Relaxed structures from a DFT study of a free-standing (011) film of 8 cation layers cut from monoclinic (P21/c) HfO2; with 1 × (O replaced by NH) on each face per 37 Å² cell

They can include metastable forms, forms that only their symmetry keeps from distorting, and reference structures, such as a clean host or a free molecule. Many lattices were held, and may come from another functional. Learned potentials proposed many of the starting structures, and made any amorphous part.

A film (2 H, 16 Hf, 2 N and 30 O atoms), relaxed in r2SCAN+rVV10:
50
Lattice="5.0868 0 0 0.8486 7.3276 0 0 0 28.9" pbc="T T F"
H 5.169 2.744 6.997
N 0.848 2.704 7.667
O 3.438 0.075 7.784
O 1.621 6.243 8.069
Hf 2.102 4.269 8.327
Hf 1.747 0.81 8.369
O 4.033 4.707 8.736
O 2.844 2.457 9.145
Hf 5.016 6.451 9.394
O 0.154 0.99 9.847
Hf 4.629 2.985 9.884
O 1.098 4.523 10.012
O 3.282 7.223 10.158
O 3.519 3.748 11.439
O 5.684 6.426 11.59
Hf 1.298 0.593 11.711
O 0.683 2.64 11.738
Hf 1.739 4.59 12.055
O 3.075 1.181 12.561
O 2.857 6.162 12.7
Hf 4.201 2.756 13.23
O 5.255 4.68 13.519
Hf 4.642 6.725 13.505
O 0.262 0.896 13.635
O 2.44 3.62 13.8
O 2.662 0.063 15.101
O 4.84 2.786 15.266
Hf 1.308 4.285 15.396
O 5.782 6.33 15.382
Hf 0.901 0.926 15.671
O 3.094 4.848 16.201
O 2.027 2.501 16.339
Hf 4.212 6.42 16.846
O 4.419 1.042 17.163
Hf 3.805 3.089 17.19
O 5.353 4.583 17.311
O 2.432 7.261 17.462
O 2.67 3.788 18.743
O 4.853 6.486 18.889
Hf 0.473 0.697 19.016
O 4.949 2.692 19.054
Hf 0.935 4.559 19.507
O 2.259 1.225 19.754
O 1.918 6.302 20.165
Hf 3.356 2.872 20.531
Hf 3.85 6.741 20.573
O 4.331 4.767 20.832
O 1.665 3.607 21.117
N 4.255 0.978 21.232
H 5.02 0.937 21.903
